Relaxed surfaces of V2ZnBe3 (P63/mmc)

Miller indices refer to the conventional cell with roughly a = 4.5 Å, c = 7.2 Å. A slab's termination, or an adsorbate's site, needn't be the most stable one. Unless it was free, the lattice is the bulk crystal's, which may come from another functional.

A (0001) slab (12 Be, 8 V and 4 Zn atoms), relaxed in PBEsol with the first 8 atoms held:
24
Lattice="4.4714 0 0 -2.2357 3.8723 0 0 0 27.6078" pbc="T T F"
V 0 2.582 12.145
Zn 0 0 12.654
V 2.236 1.291 13.163
Be 0 1.372 14.445
Be -1.047 3.186 14.445
Be 1.047 3.186 14.445
V 2.236 1.291 15.728
Zn 0 0 16.237
Be 0 1.316 7.37
Be -1.096 3.215 7.37
Be 1.096 3.215 7.37
V 2.236 1.291 8.53
Zn 0 0 9.122
V 0 2.582 9.466
Be 1.191 0.688 10.875
Be 3.28 0.688 10.875
Be 2.236 2.497 10.875
V 0 2.582 16.759
Be 1.188 0.686 18.04
Be 3.283 0.686 18.04
Be 2.236 2.5 18.04
V 0 2.582 19.187
Zn 0 0 19.996
V 2.236 1.291 20.146

A (11-20) slab (30 Be, 20 V and 10 Zn atoms), relaxed in PBEsol:
60
Lattice="7.1652 0 0 0 7.7446 0 0 0 25.5976" pbc="T T F"
Be 1.791 3.305 7.38
Be 5.374 4.439 7.38
Zn 0 0 8.204
Zn 3.583 0 8.204
Be 1.791 1.403 8.403
V 4.032 2.688 8.397
V 6.716 2.688 8.397
V 0.45 5.057 8.397
V 3.133 5.057 8.397
Be 5.374 6.342 8.403
Be 1.791 3.201 9.444
Be 5.374 4.544 9.444
Be 5.374 0.663 9.475
Be 1.791 7.082 9.475
V 0.496 1.3 10.528
V 3.087 1.3 10.528
V 4.078 6.444 10.528
V 6.67 6.444 10.528
Be 5.374 2.492 10.553
Zn 0 3.872 10.63
Zn 3.583 3.872 10.63
Be 1.791 5.253 10.553
Be 5.374 0.666 11.584
Be 1.791 7.079 11.584
Be 1.791 3.17 11.765
Be 5.374 4.574 11.765
Zn 0 0 12.799
Zn 3.583 0 12.799
Be 1.791 1.355 12.799
V 4.096 2.561 12.799
V 6.652 2.561 12.799
V 0.514 5.184 12.799
V 3.069 5.184 12.799
Be 5.374 6.39 12.799
Be 1.791 3.17 13.832
Be 5.374 4.574 13.832
Be 5.374 0.666 14.013
Be 1.791 7.079 14.013
Be 5.374 2.492 15.044
Zn 0 3.872 14.968
Zn 3.583 3.872 14.968
Be 1.791 5.253 15.044
V 0.496 1.3 15.069
V 3.087 1.3 15.069
V 4.078 6.444 15.069
V 6.67 6.444 15.069
Be 5.374 0.663 16.122
Be 1.791 7.082 16.122
Be 1.791 3.201 16.154
Be 5.374 4.544 16.154
Be 1.791 1.403 17.195
V 4.032 2.688 17.2
V 6.716 2.688 17.2
V 0.45 5.057 17.2
V 3.133 5.057 17.2
Be 5.374 6.342 17.195
Zn 0 0 17.394
Zn 3.583 0 17.394
Be 1.791 3.305 18.218
Be 5.374 4.439 18.218

A (10-10) slab (36 Be, 24 V and 12 Zn atoms), relaxed in PBEsol:
72
Lattice="7.1652 0 0 0 8.9427 0 0 0 26.177" pbc="T T F"
Zn 0.089 0 7.265
Zn 3.494 0 7.265
Be 5.374 1.17 8.02
Be 5.374 7.773 8.02
Be 5.374 3.367 8.091
Be 5.374 5.577 8.091
V 0.499 2.301 8.636
V 3.083 2.301 8.636
Be 1.791 4.47 8.637
V 0.5 6.641 8.635
V 3.082 6.641 8.635
Be 1.791 0.001 8.678
V 4.079 0 9.823
V 6.669 0 9.823
Be 5.374 2.217 9.797
V 4.045 4.471 9.812
V 6.703 4.471 9.812
Be 5.374 6.725 9.797
Be 1.791 1.067 10.459
Be 1.791 3.42 10.466
Be 1.791 5.522 10.466
Be 1.791 7.876 10.458
Zn 0.003 2.235 11.168
Zn 3.579 2.235 11.168
Zn 0.003 6.708 11.166
Zn 3.579 6.708 11.166
Be 5.374 1.045 11.828
Be 5.374 3.424 11.827
Be 5.374 5.519 11.825
Be 5.374 7.898 11.826
Be 1.791 2.232 12.542
V 0.513 4.473 12.45
V 3.069 4.473 12.45
Be 1.791 6.711 12.54
V 0.506 8.941 12.453
V 3.076 8.941 12.453
Be 5.374 4.475 13.635
Be 5.374 8.939 13.637
V 4.096 2.234 13.727
V 6.652 2.234 13.727
V 4.089 6.709 13.724
V 6.659 6.709 13.724
Be 1.791 5.662 14.349
Be 1.791 1.188 14.352
Be 1.791 3.283 14.35
Be 1.791 7.752 14.351
Zn 3.586 -0.001 15.011
Zn 7.162 -0.001 15.011
Zn 3.586 4.472 15.009
Zn 7.162 4.472 15.009
Be 5.374 1.185 15.711
Be 5.374 3.287 15.71
Be 5.374 5.641 15.718
Be 5.374 7.774 15.719
V 0.463 2.236 16.365
V 3.12 2.236 16.365
Be 1.791 4.49 16.38
V 0.496 6.707 16.354
V 3.087 6.707 16.354
Be 1.791 8.925 16.38
V 4.083 0.066 17.542
V 6.665 0.066 17.542
Be 5.374 2.237 17.54
V 4.082 4.406 17.541
V 6.666 4.406 17.541
Be 5.374 6.706 17.499
Be 1.791 1.13 18.086
Be 1.791 3.34 18.086
Be 1.791 5.537 18.157
Be 1.791 7.877 18.157
Zn 3.671 6.707 18.912
Zn 7.077 6.707 18.912

A (10-11) slab (18 Be, 12 V and 6 Zn atoms), relaxed in PBEsol with the first 12 atoms held:
36
Lattice="4.4714 0 0 2.2357 8.1447 0 0 0 24.2185" pbc="T T F"
Be 1.047 2.56 10.687
Be 3.424 2.56 10.687
Zn 2.236 4.463 10.935
Be 3.424 6.365 11.183
Be 5.519 6.365 11.183
V 2.236 0.531 11.744
Be 4.471 1.698 12.283
V 4.471 4.296 12.312
Zn 2.236 7.614 12.638
V 2.236 2.788 12.964
Be 2.236 5.386 12.994
V 4.471 6.553 13.532
Be 3.365 4.374 7.446
Be 5.578 4.374 7.446
Zn 4.471 6.313 7.436
Be 3.281 8.115 7.964
Be 5.662 8.115 7.964
V 4.471 2.357 8.409
V 2.236 6.072 8.843
Be 2.236 3.535 8.925
Zn 2.236 1.344 9.203
V 4.471 4.575 9.545
Be 4.471 7.2 9.583
V 4.471 0.259 10.096
Be 1.181 0.69 14.104
Be 3.291 0.69 14.104
Zn 4.471 2.608 14.312
Be 3.297 4.539 14.588
Be 5.646 4.539 14.588
V 2.236 6.848 15.142
V 2.236 2.492 15.646
Be 4.471 8.004 15.76
Zn 4.471 5.761 16.229
V 4.471 0.861 16.268
Be 4.471 3.396 16.418
V 2.236 4.386 16.734

A (10-12) slab (24 Be, 16 V and 8 Zn atoms), relaxed in PBEsol with the first 19 atoms held:
48
Lattice="4.4714 0 0 0 10.5508 0 0 0 24.6781" pbc="T T F"
Be 0 5.075 10.376
Zn 2.236 2.024 10.759
Zn 0 7.299 10.759
Be 0 9.523 11.142
V 2.236 6.006 11.262
Be 1.047 3.744 11.608
Be 3.424 3.744 11.608
V 0 1.422 12.009
V 2.236 10.334 12.139
Be 1.188 8.012 12.54
Be 3.283 8.012 12.54
V 0 5.75 12.885
Be 2.236 2.233 13.005
Zn 2.236 4.457 13.388
Zn 0 9.732 13.388
Be 2.236 6.68 13.772
V 0 3.164 13.892
Be 1.188 0.901 14.237
Be 3.283 0.901 14.237
Be 1.123 3.069 7.438
Be 3.349 3.069 7.438
V 0 0.833 7.775
Be 2.236 7.971 7.908
Zn 2.236 10.119 7.946
Zn 0 4.941 8.025
Be 2.236 1.742 8.537
V 0 8.869 8.683
Be 1.173 6.568 9.064
Be 3.299 6.568 9.064
V 2.236 4.242 9.323
V 0 2.585 9.488
Be 1.058 0.276 9.891
Be 3.413 0.276 9.891
V 2.236 8.557 10.194
V 2.236 9.191 14.7
V 0 7.432 14.866
Be 1.043 5.157 15.12
Be 3.428 5.157 15.12
V 2.236 2.944 15.484
Be 0 9.956 15.633
Zn 2.236 6.824 16.109
Zn 0 1.637 16.171
V 2.236 0.209 16.39
Be 0 3.839 16.384
Be 1.086 8.576 16.802
Be 3.385 8.576 16.802
V 2.236 4.413 17.083
V 0 6.189 17.069

A (10-13) slab (36 Be, 24 V and 12 Zn atoms), relaxed in PBEsol with the first 26 atoms held:
72
Lattice="4.4714 0 0 2.2357 13.649 0 0 0 26.5449" pbc="T T F"
Be 4.471 3.989 11.134
Zn 2.236 7.057 11.346
Be 4.471 10.126 11.558
V 2.236 13.6 12.117
Be 1.188 2.237 12.214
Be 3.283 2.237 12.214
V 2.236 4.593 12.268
Zn 4.471 12.234 12.362
V 4.471 6.226 12.456
Be 3.424 8.582 12.51
Be 5.519 8.582 12.51
V 2.236 10.868 12.607
Be 2.236 0.693 13.166
Zn 4.471 3.762 13.379
Be 2.236 6.83 13.591
V 4.471 10.304 14.15
Be 3.283 12.59 14.247
Be 5.66 12.59 14.247
V 4.471 1.297 14.301
Zn 2.236 8.938 14.395
V 2.236 2.93 14.489
Be 1.188 5.286 14.543
Be 3.283 5.286 14.543
V 4.471 7.572 14.64
Be 2.236 11.046 15.199
Zn 2.236 0.466 15.411
Zn 2.236 13.579 7.174
Be 2.236 3.106 7.669
Zn 2.236 5.213 8.127
V 4.471 6.551 8.21
Be 3.314 8.825 8.237
Be 5.629 8.825 8.237
V 2.236 11.202 8.332
Be 1.169 1.504 8.497
Be 3.303 1.504 8.497
V 4.471 12.838 8.516
V 4.471 3.809 8.603
Be 2.236 7.249 9.115
Zn 4.471 10.389 9.237
Be 2.236 13.433 9.534
V 2.236 3.242 10.029
Be 1.056 5.515 10.156
Be 3.415 5.515 10.156
V 4.471 7.847 10.181
Zn 4.471 1.876 10.357
V 2.236 9.561 10.384
Be 3.279 11.881 10.487
Be 5.664 11.881 10.487
V 2.236 0.494 10.557
Be 4.471 3.532 15.617
V 2.236 7.043 16.215
Be 3.434 9.284 16.263
Be 5.509 9.284 16.263
Zn 4.471 5.655 16.409
V 4.471 11.593 16.393
Be 1.055 2.006 16.594
Be 3.416 2.006 16.594
V 2.236 13.334 16.576
V 2.236 4.262 16.716
Be 4.471 7.746 17.31
Zn 2.236 10.784 17.512
Be 2.236 0.27 17.639
V 4.471 3.706 18.133
V 2.236 8.305 18.156
Be 1.146 6.04 18.281
Be 3.325 6.04 18.281
V 4.471 10.023 18.359
V 4.471 0.968 18.539
Be 3.389 12.351 18.524
Be 5.554 12.351 18.524
Zn 2.236 2.31 18.621
Be 2.236 4.428 19.064

A (11-22) slab (36 Be, 24 V and 12 Zn atoms), relaxed in PBEsol:
72
Lattice="7.7446 0 0 0 8.4459 0 0 0 25.9401" pbc="T T F"
Be 1.315 4.486 7.486
V 6.496 1.467 8.122
Zn 3.727 1.761 8.104
V 5.138 5.685 8.124
Zn 0.025 6.156 8.054
Be 3.173 4.001 8.227
Be 0.833 8.304 8.238
Be 7.116 3.944 8.3
Be 4.523 8.112 8.366
V 1.158 2.338 8.594
V 2.677 6.483 8.551
Be 5.217 3.359 9.135
Be 6.404 7.589 9.181
V 2.59 0.199 9.869
V 1.314 4.445 9.869
Be 7.028 2.84 10.077
Be 0.697 6.952 10.15
Be 4.578 7.019 10.096
Zn 0.008 0.656 10.176
Be 3.186 2.717 10.166
Zn 3.877 4.858 10.168
V 5.186 1.1 10.277
V 6.441 5.344 10.303
Be 1.373 2.198 11.104
Be 2.505 6.415 11.084
V 5.164 3.27 11.765
V 6.456 7.504 11.765
Be 3.2 1.628 11.956
Zn 7.729 3.724 12.021
Be 0.674 5.862 11.957
Zn 3.884 7.935 12.026
Be 7.055 1.574 12.099
Be 4.566 5.786 12.088
V 2.578 4.125 12.298
V 1.296 8.36 12.299
Be 5.242 1.005 12.966
Be 6.375 5.235 12.974
V 1.294 2.115 13.642
V 2.576 6.326 13.642
Be 4.562 4.666 13.841
Be 7.051 0.453 13.852
Zn 3.888 2.516 13.919
Zn 7.732 6.751 13.914
Be 3.199 0.378 13.983
Be 0.672 4.611 13.984
V 6.453 2.97 14.175
V 5.161 7.181 14.175
Be 2.5 4.042 14.836
Be 1.367 8.27 14.856
V 5.176 0.895 15.637
V 6.431 5.139 15.663
Zn 7.74 1.382 15.772
Be 0.686 3.522 15.774
Zn 3.865 5.584 15.764
Be 3.176 7.734 15.79
Be 7.039 7.666 15.844
Be 4.589 3.399 15.863
V 2.559 1.794 16.071
V 1.282 6.041 16.071
Be 6.4 2.88 16.805
Be 5.213 7.097 16.759
V 2.714 3.901 17.346
V 1.196 8.202 17.389
Be 4.501 2.295 17.64
Be 7.094 6.573 17.574
Be 0.7 2.239 17.713
Be 3.039 6.381 17.702
V 6.479 0.555 17.816
Zn 0.145 4.479 17.836
V 5.121 4.773 17.818
Zn 3.847 0.084 17.886
Be 2.558 1.753 18.454

A (20-21) slab (36 Be, 24 V and 12 Zn atoms), relaxed in PBEsol with the first 26 atoms held:
72
Lattice="4.4714 0 0 2.2357 14.8444 0 0 0 25.3305" pbc="T T F"
V 4.471 5.753 10.574
Zn 2.236 2.448 11.018
V 2.236 13.989 11.462
Be 3.424 7.815 11.758
Be 5.519 7.815 11.758
V 4.471 10.193 11.774
Be 2.236 0.361 11.876
Zn 2.236 5.907 11.953
Be 2.236 11.453 12.03
V 4.471 1.621 12.132
Be 1.047 3.999 12.148
Be 3.424 3.999 12.148
V 4.471 12.67 12.443
Zn 2.236 9.366 12.887
V 4.471 6.061 13.332
V 2.236 2.266 13.643
Be 3.424 14.732 13.627
Be 5.519 14.732 13.627
Be 2.236 7.278 13.745
Zn 2.236 12.824 13.822
Be 4.471 3.526 13.899
V 4.471 8.538 14.001
Be 3.424 10.916 14.017
Be 5.519 10.916 14.017
V 2.236 4.743 14.312
Zn 4.471 1.438 14.756
Zn 4.471 3.286 7.265
V 2.236 0.221 7.857
Be 4.471 1.222 8.125
Zn 4.471 6.882 8.149
V 2.236 11.421 8.133
Be 3.288 8.811 8.21
Be 5.655 8.811 8.21
Be 4.471 12.624 8.247
V 2.236 2.504 8.478
Be 1.14 4.922 8.505
Be 3.332 4.922 8.505
V 2.236 13.65 8.823
Zn 4.471 10.483 9.035
V 2.236 7.028 9.564
Be 1.05 0.881 9.917
Be 3.422 0.881 9.917
V 4.471 3.203 9.89
Be 4.471 8.323 10.002
Zn 4.471 13.838 10.137
Be 2.236 4.516 10.183
V 2.236 9.601 10.222
Be 3.289 11.934 10.297
Be 5.654 11.934 10.297
V 4.471 12.992 15.267
Be 1.182 6.793 15.48
Be 3.289 6.793 15.48
Zn 4.471 4.886 15.636
V 2.236 9.133 15.564
Be 2.236 14.22 15.586
Be 4.471 10.428 15.787
V 2.236 0.698 15.892
Be 1.192 2.992 15.857
Be 3.28 2.992 15.857
V 2.236 11.733 16.24
Zn 4.471 8.249 16.75
V 2.236 5.062 16.955
V 4.471 1.405 17.336
Be 3.36 13.865 17.251
Be 5.583 13.865 17.251
Be 4.471 6.096 17.538
Be 2.236 2.517 17.639
V 2.236 7.292 17.631
Be 3.293 9.927 17.575
Be 5.65 9.927 17.575
Zn 4.471 11.871 17.656
V 4.471 3.654 17.883

A (20-23) slab (42 Be, 28 V and 14 Zn atoms), relaxed in PBEsol with the first 35 atoms held:
84
Lattice="4.4714 0 0 2.2357 18.4477 0 0 0 25.8645" pbc="T T F"
V 2.236 7.141 10.814
Zn 2.236 3.128 10.883
V 4.471 17.562 10.953
V 2.236 11.55 11.064
Be 1.047 4.951 11.478
Be 3.424 4.951 11.478
Be 2.236 14.098 11.573
Zn 2.236 16.354 11.635
Be 4.471 0.162 11.697
Be 1.188 9.309 11.792
Be 3.283 9.309 11.792
V 4.471 2.71 12.206
V 4.471 15.146 12.318
Zn 4.471 11.132 12.387
V 4.471 7.119 12.457
V 2.236 1.107 12.568
Be 3.283 12.956 12.982
Be 5.66 12.956 12.982
Be 2.236 3.655 13.077
Zn 2.236 5.911 13.139
Be 2.236 8.166 13.201
Be 3.424 17.313 13.296
Be 5.519 17.313 13.296
V 2.236 10.714 13.71
V 4.471 4.703 13.822
Zn 4.471 0.689 13.891
V 2.236 15.123 13.961
V 4.471 9.111 14.072
Be 1.188 2.513 14.486
Be 3.283 2.513 14.486
Be 4.471 11.66 14.581
Zn 4.471 13.915 14.643
Be 4.471 16.171 14.706
Be 1.047 6.87 14.8
Be 3.424 6.87 14.8
Be 1.12 3.628 7.446
Be 3.352 3.628 7.446
Zn 4.471 5.547 7.798
V 4.471 1.466 8.1
Zn 2.236 0.276 8.454
Be 2.236 2.498 8.731
Be 1.191 7.245 8.65
Be 3.28 7.245 8.65
Be 4.471 16.608 8.739
Be 3.343 11.74 8.954
Be 5.6 11.74 8.954
V 2.236 5.068 9.136
Zn 2.236 13.684 9.25
V 2.236 17.6 9.369
V 4.471 3.468 9.54
V 2.236 9.568 9.524
Be 4.471 6.063 10.062
Zn 4.471 8.396 10.101
Be 3.415 15.409 10.08
Be 5.528 15.409 10.08
Be 4.471 10.616 10.24
Be 1.059 1.266 10.277
Be 3.413 1.266 10.277
V 4.471 13.148 10.655
V 2.236 0.332 15.271
V 2.236 12.674 15.3
Zn 2.236 8.684 15.364
V 2.236 4.739 15.453
V 2.236 17.057 15.683
Be 3.409 10.512 15.984
Be 5.534 10.512 15.984
Be 4.471 1.232 16.083
Zn 4.471 3.527 16.294
Be 4.471 5.757 16.274
Be 3.275 14.818 16.263
Be 5.668 14.818 16.263
V 2.236 2.148 16.708
V 4.471 8.324 16.673
V 2.236 6.571 16.95
V 4.471 12.657 16.936
Zn 4.471 16.622 17.003
Be 1.086 0.017 17.426
Be 3.385 0.017 17.426
Be 2.236 9.02 17.579
Be 2.236 13.652 17.692
Zn 2.236 11.38 17.836
V 2.236 16.113 18.032
V 4.471 9.892 18.064
V 4.471 14.361 18.304

A (11-21) slab (30 Be, 20 V and 10 Zn atoms), relaxed in PBEsol with the first 21 atoms held:
60
Lattice="7.7446 0 0 3.8723 7.5059 0 0 0 25.1638" pbc="T T F"
V 2.582 1.603 10.796
Zn 7.745 2.088 10.948
V 5.163 2.574 11.099
Be 4.558 0.066 11.414
Be 0.686 0.024 11.548
Be 9.117 3.798 11.481
V 5.163 5.023 11.863
Zn 7.745 5.508 12.015
V 10.326 5.994 12.166
Be 3.186 3.486 12.481
Be 6.373 7.218 12.548
Be 7.059 3.444 12.616
V 6.454 0.937 12.93
Zn 3.872 1.422 13.082
V 1.291 1.908 13.233
Be 4.558 6.906 13.548
Be 5.244 3.132 13.615
Be 8.431 6.864 13.683
V 9.035 4.357 13.997
Zn 3.872 4.842 14.149
V 6.454 5.328 14.3
Be 8.382 1.441 7.414
Zn 7.863 6.767 7.745
V 5.034 6.472 7.758
V 10.619 7.386 7.964
Be 2.499 0.993 8.348
Be 3.062 4.909 8.278
Be 7.128 4.685 8.375
Zn 3.863 2.757 8.634
V 6.507 2.223 8.728
V 9.008 3.239 9.004
Be 5.216 4.433 9.341
Be 0.718 0.739 9.361
Be 4.547 0.725 9.399
V 9.035 5.67 9.746
V 6.43 6.608 9.943
Zn 3.867 6.152 9.96
Be 6.373 0.383 10.426
Be 7.051 4.146 10.362
Be 3.187 4.074 10.455
Be 7.074 2.866 14.636
Be 3.172 2.775 14.749
Be 10.24 6.546 14.688
V 2.564 0.315 15.133
Zn 7.747 0.784 15.138
V 5.185 1.242 15.362
Be 8.408 6.233 15.703
Be 1.35 2.494 15.766
Be 4.554 6.213 15.752
V 5.126 3.7 16.116
Zn 7.744 4.207 16.449
V 2.637 4.674 16.378
Be 3.259 2.191 16.743
Be 6.338 5.938 16.725
Be 7.049 2.068 16.8
V 10.488 7.152 17.134
V 1.214 0.47 17.335
Zn 3.889 0.042 17.474
Be 5.183 1.848 17.661
Be 4.469 5.537 17.674

A (11-23) slab (42 Be, 28 V and 14 Zn atoms), relaxed in PBEsol with the first 31 atoms held:
84
Lattice="7.7446 0 0 3.8723 9.8145 0 0 0 25.934" pbc="T T F"
Zn 3.872 9.374 10.901
V 9.035 9.746 11.249
Be 7.059 1.68 11.258
Be 6.373 6.539 11.309
Be 3.186 1.583 11.36
V 9.035 3.332 11.37
Zn 3.872 3.703 11.717
Be 1.372 0.868 12.125
V 6.454 4.075 12.065
Be 4.558 5.823 12.074
Be 8.431 5.727 12.177
V 10.326 7.475 12.186
Zn 7.745 7.847 12.533
Be 3.186 0.152 12.89
Be 2.5 5.011 12.941
V 5.163 8.218 12.881
Be 7.059 0.056 12.993
V 5.163 1.804 13.002
Zn 7.745 2.175 13.349
V 2.582 2.547 13.697
Be 8.431 4.295 13.706
Be 4.558 4.199 13.809
V 6.454 5.947 13.818
Be 9.117 9.154 13.757
Zn 3.872 6.319 14.165
V 9.035 6.69 14.513
Be 10.931 8.439 14.522
V 1.291 0.276 14.634
Be 6.373 3.483 14.573
Be 7.059 8.342 14.625
Zn 3.872 0.648 14.982
Be 0.75 0.593 7.425
V 2.498 2.269 7.546
Zn 7.605 2.658 7.497
Be 6.963 4.81 8.07
Be 6.443 9.555 8.124
V 5.082 3.174 8.194
Be 3.154 4.618 8.184
V 8.975 6.41 8.265
Zn 3.997 6.694 8.307
Be 4.597 8.855 8.845
V 6.448 0.73 8.934
Be 9.044 3.921 8.861
V 6.612 7.168 8.864
Be 8.384 8.757 8.941
Zn 3.924 1.077 9.22
V 1.28 1.477 9.532
Be 7.048 3.092 9.719
Be 3.13 3.197 9.677
V 5.151 4.811 9.725
Be 10.266 8.063 9.654
Zn 7.728 5.209 10.126
V 2.535 5.636 10.337
Be 5.242 2.384 10.52
Be 4.552 7.259 10.501
Be 8.462 7.352 10.467
V 6.463 8.971 10.55
V 6.459 1.043 15.328
Be 8.443 2.685 15.422
Be 4.547 2.765 15.382
Be 5.25 7.643 15.361
V 2.541 4.392 15.532
Zn 7.738 4.822 15.764
V 5.174 5.186 16.143
Be 2.501 1.96 16.203
Be 3.149 6.799 16.231
Be 7.063 6.939 16.171
V 9.05 8.542 16.348
Zn 3.927 8.96 16.647
Be 0.619 1.285 16.936
Be 4.615 1.142 17.006
Be 9.087 6.092 17.044
V 6.466 9.314 16.957
V 6.554 2.911 17.069
Zn 3.857 3.182 17.597
V 8.954 3.605 17.623
V 5.123 6.955 17.71
Be 6.467 0.477 17.751
Be 7.039 5.284 17.824
Be 3.237 5.388 17.778
Zn 7.636 7.411 18.387
V 10.317 7.754 18.374
Be 5.176 4.708 18.478
Be 8.535 9.443 18.454

A (21-30) slab (42 Be, 28 V and 14 Zn atoms), relaxed in PBEsol with the first 38 atoms held:
84
Lattice="7.1652 0 0 0 11.8301 0 0 0 25.658" pbc="T T F"
Zn 0 8.45 10.634
Zn 3.583 8.45 10.634
Be 5.374 1.294 10.801
Be 5.374 7.103 10.893
V 0.509 5.915 11.121
V 3.074 5.915 11.121
Be 1.791 11.777 11.06
V 4.091 3.38 11.609
V 6.657 3.38 11.609
Be 5.374 9.348 11.671
Be 1.791 2.192 11.838
Be 1.791 8.001 11.93
Zn 0 0.845 12.097
Zn 3.583 0.845 12.097
Be 5.374 5.519 12.264
Be 5.374 11.328 12.357
Be 1.791 4.172 12.524
V 0.509 10.14 12.585
V 3.074 10.14 12.585
Be 5.374 1.743 13.134
V 4.091 7.605 13.073
V 6.657 7.605 13.073
Be 1.791 6.417 13.302
Be 1.791 0.396 13.394
Zn 0 5.07 13.561
Zn 3.583 5.07 13.561
Be 5.374 9.744 13.728
Be 5.374 3.723 13.82
V 0.509 2.535 14.049
V 3.074 2.535 14.049
Be 1.791 8.397 13.987
V 4.091 0 14.537
V 6.657 0 14.537
Be 5.374 5.968 14.598
Be 1.791 10.642 14.765
Be 1.791 4.621 14.857
Zn 0 9.295 15.024
Zn 3.583 9.295 15.024
Be 5.374 8.41 7.373
Be 1.791 7.251 7.59
Zn 0.109 11.787 7.68
Zn 3.473 11.787 7.68
Be 5.374 10.488 8.02
V 0.456 9.161 8.236
V 3.127 9.161 8.236
V 4.024 6.881 8.707
V 6.724 6.881 8.707
Be 5.374 0.823 8.793
Be 1.791 5.616 8.992
Be 1.791 11.379 9.039
Zn 0.007 4.226 9.06
Zn 3.576 4.226 9.06
Be 5.374 8.921 9.378
Be 5.374 2.878 9.5
Be 1.791 7.568 9.643
V 0.493 1.676 9.737
V 3.09 1.676 9.737
V 4.079 11.002 10.106
V 6.669 11.002 10.106
Be 5.374 5.105 10.184
Be 1.791 3.779 10.437
Be 1.791 9.773 10.362
Be 5.374 2.132 15.224
Be 5.374 7.957 15.297
Be 1.791 0.809 15.472
V 0.476 6.742 15.555
V 3.106 6.742 15.555
V 4.079 4.272 15.943
V 6.669 4.272 15.943
Be 5.374 10.162 16.01
Be 1.791 3.049 16.165
Be 1.791 8.83 16.262
Zn 3.584 1.692 16.602
Zn 7.164 1.692 16.602
Be 5.374 0.287 16.671
Be 5.374 6.348 16.665
Be 1.791 5.141 16.829
V 0.461 10.839 16.959
V 3.122 10.839 16.959
V 4.022 8.53 17.392
V 6.726 8.53 17.392
Be 1.791 7.217 17.553
Be 5.374 10.438 18.048
Be 1.791 9.286 18.266

A (10-13) slab (72 Be, 48 V and 24 Zn atoms), relaxed in PBEsol:
144
Lattice="4.4714 0 0 0 27.2979 0 0 0 26.757" pbc="T T F"
Zn 0 27.262 7.197
Be 2.236 3.096 7.687
Be 0 16.736 7.692
Zn 2.236 5.207 8.126
Zn 0 18.857 8.124
V 0 6.546 8.208
Be 1.152 8.822 8.22
Be 3.319 8.822 8.22
V 2.236 20.214 8.2
Be 1.078 22.492 8.227
Be 3.393 22.492 8.227
V 0 24.88 8.338
V 2.236 11.155 8.402
Be 1.169 1.513 8.535
Be 3.302 1.513 8.535
Be 1.09 15.128 8.484
Be 3.381 15.128 8.484
V 2.236 26.511 8.534
V 0 3.798 8.615
V 0 12.871 8.614
V 2.236 17.461 8.619
Be 2.236 7.25 9.101
Be 0 20.909 9.091
Zn 0 10.39 9.236
Zn 2.236 24.058 9.226
Be 2.236 13.424 9.461
Be 0 27.093 9.56
V 0 16.907 10.035
V 2.236 3.246 10.054
Be 1.181 19.173 10.143
Be 3.29 19.173 10.143
Be 1.057 5.513 10.155
Be 3.414 5.513 10.155
V 0 7.837 10.166
V 2.236 21.509 10.162
Zn 0 1.88 10.393
V 2.236 9.581 10.351
Zn 2.236 15.511 10.358
V 0 23.228 10.372
Be 1.196 11.888 10.505
Be 3.275 11.888 10.505
Be 1.046 25.54 10.502
Be 3.426 25.54 10.502
V 2.236 0.503 10.591
V 0 14.125 10.558
Be 0 4 11.149
Be 2.236 17.643 11.125
Zn 2.236 7.067 11.33
Zn 0 20.719 11.323
Be 0 10.13 11.539
Be 2.236 23.788 11.533
Be 1.192 2.25 12.246
Be 3.279 2.25 12.246
V 2.236 13.592 12.154
Be 1.047 15.888 12.218
Be 3.424 15.888 12.218
V 0 18.244 12.239
V 0 27.246 12.165
V 2.236 4.606 12.273
V 0 6.232 12.447
Zn 0 12.23 12.386
V 2.236 19.878 12.43
Zn 2.236 25.883 12.388
Be 1.048 8.589 12.485
Be 3.423 8.589 12.485
Be 1.188 22.243 12.48
Be 3.284 22.243 12.48
V 2.236 10.871 12.615
V 0 24.517 12.609
Be 2.236 0.697 13.193
Be 0 14.342 13.182
Zn 0 3.764 13.393
Zn 2.236 17.408 13.364
Be 2.236 6.83 13.575
Be 0 20.475 13.564
V 0 10.301 14.142
V 2.236 23.953 14.148
V 0 1.294 14.327
Be 1.187 12.583 14.272
Be 3.284 12.583 14.272
V 2.236 14.94 14.31
Be 1.048 26.227 14.277
Be 3.423 26.227 14.277
Zn 2.236 8.942 14.371
Zn 0 22.587 14.369
V 2.236 2.928 14.518
Be 1.188 5.284 14.539
Be 3.283 5.284 14.539
V 0 16.566 14.484
Be 1.044 18.922 14.511
Be 3.428 18.922 14.511
V 0 7.58 14.603
V 2.236 21.223 14.592
Be 2.236 11.042 15.218
Be 0 24.682 15.224
Zn 2.236 0.453 15.434
Zn 0 14.105 15.427
Be 0 3.529 15.632
Be 2.236 17.172 15.608
V 2.236 7.047 16.2
V 0 20.669 16.166
Be 1.039 9.284 16.252
Be 3.432 9.284 16.252
Be 1.19 22.93 16.255
Be 3.281 22.93 16.255
Zn 0 5.661 16.399
V 0 11.591 16.406
Zn 2.236 19.292 16.364
V 2.236 25.242 16.385
Be 1.054 1.999 16.614
Be 3.417 1.999 16.614
V 2.236 13.335 16.591
Be 1.179 15.659 16.602
Be 3.293 15.659 16.602
V 0 26.961 16.595
V 2.236 4.265 16.722
V 0 17.926 16.703
Be 2.236 21.376 17.197
Be 0 7.748 17.296
Zn 2.236 10.782 17.521
Zn 0 24.412 17.531
Be 2.236 0.263 17.666
Be 0 13.922 17.656
V 0 3.711 18.138
V 2.236 8.301 18.143
V 2.236 17.374 18.142
Be 1.067 19.659 18.223
Be 3.405 19.659 18.223
V 0 21.959 18.223
Be 1.146 6.044 18.273
Be 3.326 6.044 18.273
V 0 10.017 18.355
V 2.236 23.59 18.419
Be 1.083 12.35 18.537
Be 3.388 12.35 18.537
V 2.236 14.626 18.549
Be 1.157 25.978 18.53
Be 3.314 25.978 18.53
V 0 0.958 18.557
Zn 2.236 2.315 18.633
Zn 0 15.965 18.631
Be 2.236 4.436 19.065
Be 0 18.076 19.07
Zn 2.236 21.208 19.56
